Relaxed structures from a DFT study of O at the Σ5 (210)[001] symmetric tilt grain boundary in bcc W

They can include metastable forms and reference structures, such as a clean host or a free molecule. Learned potentials proposed many of the starting structures, and made any amorphous part.

A periodic cell (1 O and 146 W atoms), relaxed in r2SCAN with the first 21 atoms held:
147
Lattice="12.676 0 0 0 7.0861 0 0 0 26.4684" pbc="T T T"
W 3.169 1.642 0
W 10.769 1.749 0.143
W 0.669 1.755 0.319
W 5.544 4.136 1.034
W 2.366 4.169 1.057
W 8.754 4.179 1.052
W 11.907 4.211 1.064
W 7.132 6.47 1.429
W 4.016 6.428 1.463
W 10.299 6.393 1.517
W 0.834 6.362 1.565
W 5.504 6.362 24.903
W 2.322 6.428 25.006
W 8.715 6.393 24.951
W 11.882 6.47 25.039
W 0.794 4.136 25.435
W 3.972 4.169 25.412
W 7.107 4.211 25.404
W 10.26 4.179 25.416
W 5.669 1.755 26.15
W 8.245 1.749 26.325
W 5.561 1.444 2.293
W 8.785 1.416 2.393
W 2.384 1.396 2.481
W 11.901 1.381 2.518
W 0.798 3.53 3.13
W 3.968 3.547 3.1
W 7.159 3.548 3.09
W 10.335 3.543 3.12
W 5.571 5.703 3.703
W 8.733 5.693 3.739
W 2.396 5.683 3.758
W 11.898 5.678 3.777
W 0.808 0.695 4.522
W 3.993 0.7 4.475
W 7.15 0.707 4.458
W 10.307 0.697 4.506
W 2.393 2.839 5.223
W 5.568 2.84 5.181
W 8.732 2.84 5.209
W 11.896 2.84 5.249
W 0.808 4.968 5.897
W 3.983 4.971 5.873
W 7.147 4.969 5.868
W 10.31 4.969 5.899
W 2.396 0.003 6.605
W 5.57 0.006 6.576
W 8.722 7.085 6.607
W 11.891 7.082 6.632
W 0.807 2.117 7.339
W 3.98 2.118 7.315
W 7.142 2.121 7.319
W 10.307 2.113 7.335
W 5.56 4.249 7.971
W 2.394 4.25 7.987
W 8.72 4.251 8.008
W 11.897 4.251 8.025
W 0.796 6.383 8.732
W 3.977 6.394 8.699
W 7.148 6.383 8.714
W 10.306 6.369 8.758
W 5.556 1.408 9.443
W 2.392 1.408 9.454
W 8.723 1.376 9.475
W 11.889 1.376 9.486
W 0.812 3.546 10.113
W 7.126 3.547 10.102
W 10.305 3.514 10.087
W 3.971 3.558 10.088
W 2.383 5.7 10.727
W 5.559 5.699 10.72
W 8.707 5.615 10.873
W 11.905 5.617 10.882
W 0.796 0.674 11.705
W 3.97 0.727 11.675
W 7.138 0.679 11.694
W 10.302 0.816 11.692
W 2.399 2.911 12.171
W 5.532 2.915 12.168
W 8.675 2.885 12.154
W 11.93 2.884 12.158
O 10.302 5.951 12.295
W 3.966 5.335 12.892
W 1.444 5.443 13.19
W 6.483 5.46 13.184
W 8.936 5.135 13.649
W 11.664 5.138 13.656
W 10.298 2.824 14.299
W 0.789 2.898 14.298
W 7.129 2.902 14.291
W 3.956 2.969 14.265
W 2.41 0.641 14.684
W 5.498 0.643 14.678
W 8.663 0.725 14.817
W 11.924 0.724 14.829
W 3.95 5.637 15.533
W 0.767 5.683 15.711
W 7.142 5.682 15.704
W 10.294 5.727 15.792
W 2.36 3.537 16.346
W 5.543 3.538 16.339
W 8.723 3.546 16.375
W 11.863 3.547 16.382
W 0.785 1.4 17.011
W 3.947 1.384 16.951
W 7.117 1.4 16.993
W 10.294 1.419 17.033
W 2.374 6.384 17.727
W 5.521 6.385 17.716
W 8.699 6.394 17.773
W 11.885 6.393 17.786
W 3.945 4.248 18.437
W 7.117 4.249 18.459
W 0.783 4.25 18.483
W 10.292 4.252 18.5
W 2.363 2.121 19.133
W 5.524 2.12 19.118
W 8.703 2.121 19.147
W 11.877 2.123 19.161
W 7.109 0.001 19.846
W 3.938 7.085 19.834
W 0.785 0.006 19.887
W 10.295 0.008 19.889
W 2.361 4.969 20.584
W 5.525 4.969 20.563
W 8.701 4.972 20.586
W 11.877 4.971 20.607
W 3.942 2.84 21.23
W 7.109 2.84 21.224
W 0.779 2.842 21.284
W 10.284 2.842 21.276
W 5.522 0.697 21.943
W 2.351 0.703 21.986
W 8.703 0.7 21.971
W 11.873 0.709 22.017
W 3.94 5.683 22.703
W 7.11 5.679 22.693
W 10.286 5.695 22.739
W 0.775 5.705 22.764
W 5.538 3.531 23.335
W 2.373 3.546 23.364
W 8.678 3.545 23.354
W 11.86 3.55 23.38
W 3.955 1.397 23.985
W 7.111 1.381 23.951
W 10.23 1.415 24.08
W 0.78 1.444 24.173

A periodic cell (1 O and 146 W atoms), relaxed in r2SCAN with the first 21 atoms held:
147
Lattice="12.676 0 0 0 7.0861 0 0 0 26.4684" pbc="T T T"
W 3.169 1.642 0
W 10.769 1.749 0.143
W 0.669 1.755 0.319
W 5.544 4.136 1.034
W 2.366 4.169 1.057
W 8.754 4.179 1.052
W 11.907 4.211 1.064
W 7.132 6.47 1.429
W 4.016 6.428 1.463
W 10.299 6.393 1.517
W 0.834 6.362 1.565
W 5.504 6.362 24.903
W 2.322 6.428 25.006
W 8.715 6.393 24.951
W 11.882 6.47 25.039
W 0.794 4.136 25.435
W 3.972 4.169 25.412
W 7.107 4.211 25.404
W 10.26 4.179 25.416
W 5.669 1.755 26.15
W 8.245 1.749 26.325
W 5.558 1.448 2.298
W 8.785 1.42 2.387
W 2.384 1.4 2.485
W 11.904 1.388 2.521
W 0.802 3.537 3.138
W 10.336 3.55 3.116
W 3.964 3.553 3.109
W 7.154 3.556 3.09
W 5.562 5.71 3.704
W 8.729 5.703 3.733
W 2.395 5.688 3.771
W 11.903 5.686 3.776
W 0.813 0.704 4.531
W 3.984 0.711 4.487
W 7.14 0.715 4.454
W 10.309 0.706 4.504
W 2.392 2.847 5.244
W 8.728 2.849 5.193
W 5.557 2.852 5.189
W 11.901 2.852 5.251
W 0.81 4.981 5.916
W 3.974 4.981 5.892
W 7.137 4.982 5.865
W 10.312 4.981 5.887
W 2.395 0.008 6.646
W 5.552 0.017 6.579
W 8.718 0.016 6.586
W 11.899 0.01 6.627
W 3.972 2.134 7.337
W 7.135 2.135 7.307
W 10.307 2.134 7.326
W 0.804 2.133 7.354
W 2.388 4.265 8.044
W 5.554 4.273 7.989
W 8.718 4.263 7.965
W 11.89 4.272 8.025
W 7.128 6.406 8.697
W 10.31 6.404 8.716
W 0.811 6.4 8.786
W 3.957 6.401 8.763
W 5.559 1.424 9.433
W 8.714 1.429 9.437
W 2.383 1.411 9.511
W 11.877 1.417 9.461
W 0.781 3.565 10.131
W 3.984 3.564 10.118
W 7.146 3.574 10.089
W 10.279 3.566 10.105
W 8.721 5.721 10.697
W 5.57 5.717 10.798
W 2.393 5.653 10.93
W 11.847 5.703 10.86
W 0.695 0.7 11.731
W 4.036 0.698 11.718
W 7.138 0.735 11.655
W 10.295 0.718 11.701
W 5.584 2.88 12.148
W 8.705 2.908 12.174
W 11.834 2.899 12.162
W 2.38 2.995 12.157
O 2.35 6.921 12.696
W 7.332 5.35 12.944
W 9.887 5.39 13.069
W 4.885 5.262 13.315
W 12.357 5.275 13.405
W 2.313 5.112 13.697
W 0.804 2.832 14.3
W 3.923 2.821 14.296
W 7.104 2.941 14.271
W 10.317 2.931 14.285
W 5.573 0.635 14.692
W 8.696 0.606 14.67
W 11.838 0.668 14.745
W 2.366 0.709 14.877
W 7.106 5.641 15.556
W 10.336 5.66 15.636
W 3.94 5.68 15.737
W 0.783 5.695 15.767
W 5.516 3.522 16.337
W 8.711 3.526 16.331
W 2.36 3.53 16.391
W 11.896 3.527 16.362
W 7.121 1.374 16.945
W 0.781 1.39 17.027
W 3.944 1.383 17.01
W 10.29 1.384 16.976
W 5.549 6.372 17.726
W 8.707 6.368 17.701
W 2.362 6.371 17.784
W 11.861 6.374 17.76
W 7.123 4.236 18.424
W 0.775 4.233 18.501
W 3.95 4.233 18.475
W 10.288 4.237 18.456
W 5.54 2.107 19.121
W 8.705 2.109 19.112
W 11.862 2.11 19.149
W 2.36 2.105 19.16
W 7.127 7.072 19.821
W 0.766 7.081 19.895
W 3.948 7.075 19.861
W 10.284 7.078 19.854
W 2.358 4.959 20.598
W 5.536 4.959 20.563
W 8.703 4.96 20.565
W 11.865 4.96 20.598
W 3.946 2.829 21.244
W 7.118 2.832 21.21
W 0.769 2.833 21.291
W 10.28 2.831 21.255
W 5.532 0.688 21.943
W 2.346 0.693 21.995
W 8.705 0.694 21.955
W 11.863 0.7 22.012
W 3.945 5.677 22.709
W 7.117 5.672 22.685
W 10.281 5.689 22.725
W 0.768 5.698 22.767
W 5.542 3.526 23.335
W 8.679 3.54 23.346
W 2.371 3.541 23.37
W 11.855 3.545 23.377
W 7.113 1.378 23.948
W 3.957 1.394 23.987
W 10.228 1.412 24.075
W 0.775 1.441 24.174

A periodic cell (1 O and 146 W atoms), relaxed in r2SCAN with the first 21 atoms held:
147
Lattice="12.676 0 0 0 7.0861 0 0 0 26.4684" pbc="T T T"
W 3.169 1.642 0
W 10.769 1.749 0.143
W 0.669 1.755 0.319
W 5.544 4.136 1.034
W 2.366 4.169 1.057
W 8.754 4.179 1.052
W 11.907 4.211 1.064
W 7.132 6.47 1.429
W 4.016 6.428 1.463
W 10.299 6.393 1.517
W 0.834 6.362 1.565
W 5.504 6.362 24.903
W 2.322 6.428 25.006
W 8.715 6.393 24.951
W 11.882 6.47 25.039
W 0.794 4.136 25.435
W 3.972 4.169 25.412
W 7.107 4.211 25.404
W 10.26 4.179 25.416
W 5.669 1.755 26.15
W 8.245 1.749 26.325
W 5.562 1.447 2.29
W 8.788 1.421 2.395
W 2.384 1.401 2.485
W 11.903 1.384 2.52
W 0.799 3.537 3.137
W 10.339 3.55 3.122
W 3.967 3.551 3.102
W 7.16 3.555 3.09
W 5.57 5.709 3.7
W 8.737 5.701 3.737
W 2.396 5.687 3.76
W 11.903 5.684 3.786
W 0.809 0.704 4.53
W 3.99 0.707 4.478
W 7.151 0.713 4.455
W 10.315 0.708 4.511
W 2.393 2.848 5.234
W 5.566 2.848 5.175
W 8.737 2.85 5.207
W 11.901 2.848 5.259
W 0.809 4.98 5.915
W 3.98 4.977 5.875
W 7.15 4.98 5.865
W 10.317 4.982 5.903
W 2.395 0.008 6.615
W 5.566 0.015 6.571
W 8.731 0.013 6.595
W 11.899 0.007 6.655
W 3.979 2.131 7.317
W 7.147 2.134 7.308
W 10.313 2.133 7.344
W 0.808 2.131 7.353
W 2.396 4.271 8.016
W 5.562 4.261 7.958
W 8.727 4.272 7.997
W 11.899 4.263 8.052
W 3.972 6.402 8.709
W 7.149 6.404 8.697
W 0.798 6.399 8.785
W 10.325 6.4 8.771
W 5.561 1.427 9.43
W 8.716 1.422 9.44
W 2.404 1.416 9.453
W 11.897 1.409 9.516
W 0.822 3.562 10.13
W 3.994 3.563 10.099
W 7.124 3.572 10.09
W 10.292 3.563 10.123
W 5.552 5.72 10.695
W 2.428 5.703 10.849
W 8.701 5.711 10.805
W 11.891 5.65 10.937
W 0.892 0.692 11.732
W 3.978 0.713 11.688
W 7.133 0.734 11.659
W 10.23 0.701 11.721
W 2.431 2.883 12.157
W 5.559 2.901 12.172
W 8.679 2.887 12.15
W 11.888 2.998 12.159
O 11.903 6.923 12.699
W 6.893 5.363 12.955
W 4.335 5.361 13.052
W 9.34 5.271 13.328
W 1.861 5.254 13.388
W 11.917 5.114 13.701
W 0.767 2.822 14.301
W 10.326 2.825 14.298
W 3.931 2.92 14.281
W 7.149 2.941 14.272
W 5.548 0.6 14.667
W 8.674 0.639 14.697
W 2.404 0.656 14.733
W 11.873 0.705 14.888
W 7.14 5.641 15.565
W 3.9 5.653 15.622
W 10.298 5.682 15.745
W 0.778 5.689 15.763
W 5.529 3.523 16.326
W 8.725 3.521 16.343
W 2.341 3.52 16.356
W 11.876 3.528 16.394
W 7.115 1.374 16.945
W 0.775 1.386 17.028
W 3.944 1.377 16.969
W 10.291 1.383 17.017
W 5.531 6.365 17.695
W 8.688 6.371 17.731
W 2.372 6.37 17.753
W 11.871 6.368 17.789
W 3.945 4.234 18.444
W 7.114 4.233 18.426
W 0.779 4.229 18.5
W 10.284 4.231 18.486
W 2.365 2.106 19.143
W 5.528 2.104 19.105
W 8.693 2.107 19.128
W 11.868 2.104 19.166
W 3.945 7.072 19.839
W 7.109 7.07 19.821
W 0.777 7.077 19.896
W 10.281 7.076 19.876
W 2.36 4.957 20.59
W 5.527 4.955 20.554
W 8.696 4.959 20.573
W 11.868 4.958 20.607
W 3.943 2.828 21.231
W 7.11 2.829 21.211
W 0.774 2.83 21.291
W 10.276 2.828 21.268
W 5.526 0.688 21.936
W 2.349 0.693 21.99
W 8.699 0.69 21.963
W 11.866 0.698 22.017
W 3.943 5.676 22.703
W 7.11 5.671 22.684
W 10.279 5.686 22.732
W 0.772 5.696 22.767
W 5.538 3.525 23.332
W 8.676 3.539 23.349
W 2.372 3.541 23.367
W 11.855 3.543 23.381
W 7.11 1.376 23.949
W 3.955 1.393 23.985
W 10.227 1.411 24.076
W 0.777 1.44 24.174

A periodic cell (1 O and 146 W atoms), relaxed in r2SCAN with the first 21 atoms held:
147
Lattice="12.676 0 0 0 7.0861 0 0 0 26.4684" pbc="T T T"
W 3.169 1.642 0
W 10.769 1.749 0.143
W 0.669 1.755 0.319
W 5.544 4.136 1.034
W 2.366 4.169 1.057
W 8.754 4.179 1.052
W 11.907 4.211 1.064
W 7.132 6.47 1.429
W 4.016 6.428 1.463
W 10.299 6.393 1.517
W 0.834 6.362 1.565
W 5.504 6.362 24.903
W 2.322 6.428 25.006
W 8.715 6.393 24.951
W 11.882 6.47 25.039
W 0.794 4.136 25.435
W 3.972 4.169 25.412
W 7.107 4.211 25.404
W 10.26 4.179 25.416
W 5.669 1.755 26.15
W 8.245 1.749 26.325
W 5.559 1.444 2.295
W 8.783 1.418 2.39
W 2.386 1.397 2.483
W 11.902 1.383 2.516
W 0.802 3.53 3.13
W 3.967 3.546 3.107
W 7.154 3.549 3.09
W 10.334 3.547 3.114
W 5.565 5.703 3.707
W 8.727 5.697 3.736
W 2.401 5.683 3.762
W 11.903 5.68 3.774
W 0.815 0.695 4.522
W 3.991 0.7 4.483
W 7.14 0.709 4.458
W 10.306 0.7 4.498
W 2.397 2.839 5.233
W 5.561 2.842 5.19
W 8.725 2.842 5.198
W 11.9 2.842 5.239
W 0.811 4.969 5.898
W 3.981 4.968 5.888
W 7.139 4.971 5.867
W 10.308 4.975 5.885
W 5.559 0.002 6.592
W 8.712 0.008 6.59
W 11.898 0.004 6.615
W 2.403 7.083 6.623
W 0.805 2.119 7.339
W 3.978 2.115 7.327
W 7.139 2.123 7.319
W 10.305 2.12 7.323
W 2.388 4.252 8.018
W 5.559 4.252 8.002
W 8.72 4.253 7.979
W 11.891 4.251 7.995
W 0.811 6.385 8.732
W 7.127 6.385 8.715
W 10.303 6.398 8.706
W 3.975 6.371 8.752
W 8.718 1.411 9.448
W 2.39 1.378 9.481
W 5.552 1.377 9.47
W 11.887 1.409 9.46
W 0.787 3.548 10.112
W 3.969 3.516 10.083
W 7.145 3.55 10.103
W 10.301 3.561 10.093
W 8.713 5.702 10.723
W 11.89 5.701 10.729
W 2.369 5.618 10.876
W 5.561 5.618 10.873
W 0.798 0.68 11.706
W 7.128 0.681 11.691
W 10.299 0.73 11.682
W 3.962 0.818 11.689
W 2.335 2.888 12.158
W 5.587 2.884 12.151
W 8.732 2.916 12.17
W 11.865 2.92 12.174
O 3.964 5.952 12.294
W 10.295 5.34 12.897
W 0.138 5.463 13.191
W 7.772 5.454 13.183
W 2.591 5.141 13.65
W 5.32 5.135 13.652
W 3.954 2.825 14.296
W 0.786 2.905 14.297
W 7.125 2.904 14.291
W 10.295 2.973 14.268
W 8.751 0.643 14.68
W 11.837 0.645 14.69
W 2.32 0.73 14.823
W 5.586 0.725 14.816
W 10.291 5.639 15.537
W 0.799 5.684 15.712
W 7.106 5.684 15.704
W 3.95 5.73 15.789
W 8.701 3.538 16.343
W 5.521 3.546 16.372
W 11.881 3.539 16.351
W 2.379 3.55 16.379
W 0.774 1.401 17.01
W 3.944 1.421 17.027
W 7.123 1.4 16.995
W 10.292 1.386 16.956
W 8.72 6.386 17.72
W 11.862 6.385 17.733
W 2.35 6.396 17.78
W 5.541 6.396 17.77
W 10.291 4.249 18.447
W 0.774 4.25 18.483
W 3.944 4.254 18.491
W 7.123 4.252 18.459
W 5.533 2.122 19.141
W 8.711 2.122 19.125
W 11.866 2.124 19.138
W 2.353 2.123 19.155
W 7.131 0.002 19.847
W 10.294 0.002 19.849
W 0.761 0.007 19.887
W 3.936 0.006 19.875
W 2.351 4.972 20.598
W 5.532 4.971 20.577
W 8.709 4.972 20.573
W 11.866 4.971 20.593
W 7.121 2.842 21.225
W 0.767 2.842 21.283
W 3.94 2.841 21.252
W 10.284 2.842 21.254
W 2.341 0.704 21.996
W 5.53 0.697 21.952
W 8.711 0.702 21.962
W 11.864 0.71 22.007
W 3.94 5.685 22.716
W 7.119 5.68 22.694
W 10.285 5.695 22.725
W 0.766 5.705 22.763
W 5.541 3.532 23.34
W 8.681 3.544 23.349
W 2.368 3.548 23.37
W 11.855 3.55 23.375
W 3.953 1.399 23.99
W 7.113 1.382 23.951
W 10.23 1.416 24.075
W 0.775 1.444 24.174

A periodic cell (1 O and 145 W atoms), relaxed in r2SCAN with the first 21 atoms held:
146
Lattice="12.676 0 0 0 7.0861 0 0 0 26.4684" pbc="T T T"
W 3.169 1.642 0
W 10.769 1.749 0.143
W 0.669 1.755 0.319
W 5.544 4.136 1.034
W 2.366 4.169 1.057
W 8.754 4.179 1.052
W 11.907 4.211 1.064
W 7.132 6.47 1.429
W 4.016 6.428 1.463
W 10.299 6.393 1.517
W 0.834 6.362 1.565
W 5.504 6.362 24.903
W 2.322 6.428 25.006
W 8.715 6.393 24.951
W 11.882 6.47 25.039
W 0.794 4.136 25.435
W 3.972 4.169 25.412
W 7.107 4.211 25.404
W 10.26 4.179 25.416
W 5.669 1.755 26.15
W 8.245 1.749 26.325
W 5.562 1.424 2.306
W 8.783 1.394 2.397
W 2.389 1.373 2.491
W 11.905 1.357 2.525
W 0.804 3.501 3.139
W 3.97 3.516 3.111
W 7.159 3.519 3.095
W 10.338 3.514 3.12
W 5.571 5.666 3.725
W 2.403 5.644 3.782
W 11.907 5.639 3.791
W 8.734 5.658 3.751
W 0.819 0.645 4.535
W 10.312 0.649 4.513
W 3.996 0.652 4.497
W 7.147 0.658 4.47
W 5.568 2.785 5.207
W 8.733 2.784 5.214
W 2.403 2.781 5.252
W 11.906 2.782 5.258
W 0.818 4.908 5.922
W 3.987 4.908 5.904
W 7.146 4.909 5.89
W 10.317 4.907 5.906
W 5.566 7.019 6.624
W 8.724 7.017 6.62
W 11.904 7.013 6.647
W 2.409 7.014 6.658
W 3.985 2.039 7.348
W 7.145 2.037 7.334
W 10.315 2.037 7.343
W 0.818 2.035 7.358
W 2.402 4.169 8.04
W 5.567 4.168 8.018
W 8.73 4.163 8.005
W 11.901 4.163 8.025
W 0.818 6.295 8.782
W 3.986 6.294 8.779
W 7.146 6.296 8.758
W 10.315 6.3 8.751
W 2.399 1.293 9.536
W 5.564 1.294 9.514
W 8.73 1.298 9.481
W 11.898 1.296 9.496
W 0.807 3.436 10.109
W 3.981 3.447 10.107
W 7.148 3.436 10.096
W 10.31 3.437 10.118
W 8.763 5.585 10.807
W 11.866 5.583 10.826
W 2.38 5.571 10.928
W 5.614 5.57 10.902
W 0.811 0.558 11.807
W 3.969 0.553 11.813
W 7.128 0.572 11.784
W 10.309 0.618 11.773
W 8.683 2.818 12.144
W 11.916 2.819 12.148
W 2.384 2.921 12.183
W 5.539 2.907 12.174
W 8.308 5.469 13.325
W 12.203 5.44 13.353
W 2.489 5.387 13.49
W 5.337 5.395 13.454
O 10.253 5.024 13.669
W 7.088 3.017 14.242
W 10.287 3.024 14.238
W 0.804 3.008 14.251
W 3.946 2.977 14.269
W 5.54 0.802 14.748
W 8.702 0.829 14.727
W 11.859 0.825 14.738
W 2.351 0.814 14.766
W 0.778 5.801 15.639
W 7.093 5.796 15.627
W 10.273 5.797 15.558
W 3.938 5.795 15.689
W 2.359 3.658 16.336
W 5.516 3.656 16.326
W 8.674 3.651 16.325
W 11.882 3.655 16.331
W 0.769 1.51 16.983
W 3.936 1.504 16.986
W 7.108 1.509 16.966
W 10.28 1.5 16.953
W 2.348 6.479 17.723
W 5.526 6.478 17.711
W 8.696 6.484 17.695
W 11.862 6.484 17.708
W 7.112 4.34 18.43
W 10.281 4.347 18.418
W 0.766 4.341 18.452
W 3.935 4.335 18.452
W 2.346 2.198 19.124
W 5.521 2.196 19.109
W 8.699 2.203 19.102
W 11.86 2.205 19.114
W 3.928 0.071 19.841
W 7.115 0.072 19.82
W 10.286 0.077 19.832
W 0.761 0.077 19.86
W 2.347 5.035 20.572
W 5.522 5.034 20.551
W 8.7 5.037 20.552
W 11.86 5.037 20.571
W 3.934 2.896 21.228
W 7.112 2.899 21.205
W 10.278 2.901 21.235
W 0.764 2.899 21.262
W 5.522 0.745 21.933
W 8.702 0.752 21.944
W 2.337 0.751 21.976
W 11.861 0.758 21.989
W 3.934 5.722 22.702
W 7.113 5.72 22.682
W 10.281 5.735 22.717
W 0.763 5.743 22.752
W 5.536 3.565 23.325
W 8.678 3.58 23.335
W 2.364 3.582 23.352
W 11.853 3.586 23.358
W 7.109 1.409 23.94
W 3.95 1.423 23.979
W 10.227 1.44 24.067
W 0.77 1.465 24.169

A periodic cell (1 O and 146 W atoms), relaxed in r2SCAN with the first 21 atoms held:
147
Lattice="12.676 0 0 0 7.0861 0 0 0 26.4684" pbc="T T T"
W 3.169 1.642 0
W 10.769 1.749 0.143
W 0.669 1.755 0.319
W 5.544 4.136 1.034
W 2.366 4.169 1.057
W 8.754 4.179 1.052
W 11.907 4.211 1.064
W 7.132 6.47 1.429
W 4.016 6.428 1.463
W 10.299 6.393 1.517
W 0.834 6.362 1.565
W 5.504 6.362 24.903
W 2.322 6.428 25.006
W 8.715 6.393 24.951
W 11.882 6.47 25.039
W 0.794 4.136 25.435
W 3.972 4.169 25.412
W 7.107 4.211 25.404
W 10.26 4.179 25.416
W 5.669 1.755 26.15
W 8.245 1.749 26.325
W 5.561 1.444 2.293
W 8.784 1.415 2.39
W 2.384 1.395 2.483
W 11.902 1.38 2.519
W 0.8 3.529 3.135
W 3.966 3.543 3.1
W 7.157 3.55 3.088
W 10.336 3.542 3.115
W 5.565 5.702 3.703
W 8.733 5.694 3.736
W 2.395 5.679 3.762
W 11.903 5.676 3.778
W 0.811 0.692 4.524
W 3.987 0.699 4.481
W 7.145 0.706 4.452
W 10.311 0.698 4.504
W 2.394 2.836 5.233
W 5.562 2.84 5.18
W 8.732 2.839 5.199
W 11.9 2.839 5.249
W 0.809 4.966 5.909
W 3.98 4.966 5.876
W 7.143 4.971 5.865
W 10.311 4.968 5.887
W 5.559 0.006 6.575
W 8.724 0.004 6.591
W 2.397 7.08 6.621
W 11.896 7.08 6.632
W 0.806 2.109 7.341
W 3.978 2.118 7.325
W 7.14 2.118 7.308
W 10.306 2.118 7.332
W 2.394 4.249 8.018
W 5.558 4.249 7.971
W 8.722 4.248 7.978
W 11.89 4.248 8.025
W 3.966 6.381 8.72
W 7.138 6.392 8.693
W 10.313 6.381 8.727
W 0.804 6.368 8.763
W 5.557 1.407 9.442
W 8.717 1.406 9.449
W 2.387 1.373 9.479
W 11.893 1.374 9.487
W 0.801 3.512 10.09
W 3.981 3.546 10.106
W 10.292 3.543 10.111
W 7.134 3.558 10.085
W 5.548 5.698 10.72
W 8.722 5.697 10.724
W 2.398 5.616 10.88
W 11.874 5.613 10.88
W 3.966 0.673 11.693
W 7.137 0.728 11.669
W 10.307 0.673 11.708
W 0.793 0.813 11.694
W 2.424 2.876 12.154
W 5.565 2.907 12.167
W 8.696 2.916 12.17
W 11.844 2.887 12.16
O 0.796 5.947 12.297
W 7.115 5.337 12.889
W 4.591 5.44 13.181
W 9.631 5.458 13.194
W 2.139 5.117 13.659
W 12.087 5.146 13.651
W 0.784 2.82 14.301
W 3.955 2.893 14.294
W 10.295 2.902 14.295
W 7.125 2.972 14.264
W 5.578 0.636 14.675
W 8.667 0.641 14.68
W 2.414 0.721 14.823
W 11.829 0.725 14.83
W 7.119 5.637 15.53
W 3.928 5.68 15.705
W 10.305 5.683 15.712
W 0.778 5.726 15.794
W 5.526 3.536 16.339
W 8.712 3.537 16.343
W 2.348 3.543 16.38
W 11.885 3.548 16.382
W 7.117 1.384 16.946
W 0.776 1.418 17.038
W 3.947 1.397 17.001
W 10.284 1.4 17.006
W 5.542 6.384 17.715
W 8.693 6.385 17.721
W 2.367 6.392 17.781
W 11.863 6.393 17.785
W 7.117 4.248 18.43
W 3.946 4.25 18.466
W 0.775 4.251 18.507
W 10.285 4.25 18.477
W 5.532 2.119 19.119
W 8.698 2.122 19.125
W 2.359 2.12 19.156
W 11.865 2.123 19.161
W 7.118 7.084 19.824
W 0.771 0.009 19.904
W 3.946 0.001 19.857
W 10.281 0.004 19.872
W 2.358 4.97 20.598
W 5.531 4.969 20.563
W 8.699 4.971 20.573
W 11.865 4.971 20.607
W 3.945 2.839 21.241
W 7.114 2.841 21.214
W 0.771 2.843 21.294
W 10.276 2.84 21.265
W 5.529 0.697 21.943
W 2.347 0.702 21.995
W 8.7 0.701 21.962
W 11.863 0.709 22.017
W 3.943 5.684 22.709
W 7.112 5.678 22.687
W 10.279 5.695 22.732
W 0.769 5.705 22.771
W 5.54 3.531 23.335
W 8.677 3.544 23.349
W 2.371 3.547 23.369
W 11.854 3.55 23.38
W 7.111 1.381 23.95
W 3.956 1.398 23.987
W 10.227 1.415 24.077
W 0.776 1.445 24.176
